Relaxed surfaces of SnTa3S6 (P63/mcm)

Miller indices refer to the conventional cell with roughly a = 5.8 Å, c = 14.6 Å. A slab's termination, or an adsorbate's site, needn't be the most stable one. Unless it was free, the lattice is the bulk crystal's, which may come from another functional.

A (0001) slab (24 S, 4 Sn and 12 Ta atoms), relaxed in r2SCAN:
40
Lattice="5.7913 0 0 0 10.0308 0 0 0 29.4841" pbc="T T F"
Sn 5.747 0 7.889
S 1.981 0 9.517
S 4.791 1.74 9.545
S 1.94 3.359 9.548
S 1.94 6.672 9.548
S 4.791 8.291 9.545
S 4.845 5.015 9.57
Ta 5.784 0 11.082
Ta 2.858 1.683 11.101
Ta 0.043 3.358 11.107
Ta 2.912 5.015 11.09
Ta 0.043 6.673 11.107
Ta 2.858 8.348 11.101
S 1.926 0 12.644
S 4.817 1.677 12.627
S 4.817 8.354 12.627
S 1.939 3.336 12.674
S 4.846 5.015 12.663
S 1.939 6.695 12.674
Sn 5.75 0 14.72
Sn 2.937 5.015 14.764
S 3.841 0 16.821
S 0.957 1.68 16.81
S 0.97 5.015 16.841
S 0.957 8.351 16.81
S 3.87 3.339 16.857
S 3.87 6.692 16.857
Ta 5.775 0 18.394
Ta 2.853 1.658 18.377
Ta 0.038 3.332 18.383
Ta 2.903 5.015 18.402
Ta 0.038 6.699 18.383
Ta 2.853 8.373 18.377
S 3.842 0 19.914
S 0.956 1.656 19.937
S 3.895 3.275 19.939
S 3.895 6.756 19.939
S 0.956 8.374 19.937
S 0.915 5.015 19.967
Sn 2.94 5.015 21.595

A (0001) slab (12 S, 2 Sn and 6 Ta atoms), relaxed in r2SCAN with the first 7 atoms held:
20
Lattice="5.7913 0 0 -2.8956 5.0154 0 0 0 27.3899" pbc="T T F"
Sn 0 0 12.648
S 1.941 0 14.742
S -0.97 1.681 14.742
S 1.925 3.335 14.742
Ta 0 0 16.294
Ta 2.896 1.672 16.294
Ta 0 3.344 16.294
S 3.861 0 7.547
S 0.965 1.672 7.547
S -1.93 3.343 7.547
Ta 0 0 9.067
Ta 2.896 1.672 9.073
Ta 0 3.344 9.073
S 3.848 0 10.641
S 0.971 1.683 10.641
S -1.924 3.333 10.641
S 2.002 0 17.873
S -1.001 1.734 17.873
S 1.895 3.282 17.873
Sn 0 0 19.493
